Relaxed crystal structures

CuO (P42/mmc), relaxed in r2SCAN+U+rVV10:
{"group": "P4_2/mmc", "cell": {"a": 2.875, "c": 5.174}, "sites": [["Cu", "2c", 0, 0.5, 0], ["O", "2e", 0, 0, 0.25]]}

CuGeO3 (Pnma), relaxed in r2SCAN+U+rVV10:
{"group": "Pbnm", "cell": {"a": 4.741, "b": 4.994, "c": 8.84}, "sites": [["Cu", "4a", 0, 0, 0], ["Ge", "4c", 0.5193, 0.0668, 0.25], ["O", "4c", 0.8551, 0.2322, 0.25], ["O", "8d", 0.3466, 0.18, 0.0876]]}

CuO (C2/c), relaxed in r2SCAN+U+rVV10:
{"group": "C2/c", "cell": {"a": 5.11, "b": 2.948, "c": 15.259, "beta": 89.16}, "sites": [["Cu", "4a", 0, 0, 0], ["Cu", "8f", 0.2846, 0.8629, 0.1664], ["O", "8f", 0.0698, 0.5116, 0.0831], ["O", "4e", 0, 0.7005, 0.25]]}

Cu2GeO4 (I41/a), relaxed in r2SCAN+U+rVV10:
{"group": "I4_1/a", "origin": 1, "cell": {"a": 9.693, "c": 3.439}, "sites": [["Cu", "8c", 0, 0.25, 0.125], ["Ge", "4b", 0, 0, 0.5], ["O", "16f", 0.1253, 0.0971, 0.2451]]}

Cu2GeO4 (I41/a), relaxed in HSE06+D3:
{"group": "I4_1/a", "origin": 1, "cell": {"a": 9.659, "c": 3.429}, "sites": [["Cu", "8c", 0, 0.25, 0.125], ["Ge", "4b", 0, 0, 0.5], ["O", "16f", 0.1248, 0.0969, 0.2441]]}

Cu4GeO6 (C222), relaxed in r2SCAN+U+rVV10:
{"group": "C222", "cell": {"a": 14.649, "b": 4.07, "c": 4.115}, "sites": [["Ge", "2a", 0, 0, 0], ["Cu", "4e", 0.3373, 0, 0], ["Cu", "4f", 0.1616, 0, 0.5], ["O", "4k", 0.25, 0.25, 0.7469], ["O", "8l", 0.0746, 0.2397, 0.7617]]}

CuO (I41/acd), relaxed in r2SCAN+U+rVV10:
{"group": "I4_1/acd", "origin": 2, "cell": {"a": 6.288, "c": 7.768}, "sites": [["Cu", "16c", 0, 0, 0], ["O", "16e", 0.0581, 0, 0.25]]}

CuO (Pbcm), relaxed in r2SCAN+U+rVV10:
{"group": "Pbcm", "cell": {"a": 3.335, "b": 6.202, "c": 7.673}, "sites": [["Cu", "4a", 0, 0, 0], ["Cu", "4d", 0.4649, 0.2396, 0.25], ["O", "4c", 0.3574, 0.25, 0], ["O", "4d", 0.1482, 0.9746, 0.25]]}

CuO (C2/c), relaxed in r2SCAN+U+rVV10:
{"group": "C2/c", "cell": {"a": 8.977, "b": 8.978, "c": 7.751, "beta": 91.29}, "sites": [["Cu", "8f", 0.1169, 0.0044, 0.1255], ["Cu", "8f", 0.3728, 0.7617, 0.1238], ["Cu", "8f", 0.3753, 0.2413, 0.1245], ["Cu", "8f", 0.6366, -0.0003, 0.123], ["O", "8f", 0.9018, 0.0446, 0.1226], ["O", "8f", 0.1604, 0.2809, 0.1263], ["O", "8f", 0.0922, 0.7157, 0.1232], ["O", "8f", 0.3354, 0.9768, 0.1261]]}
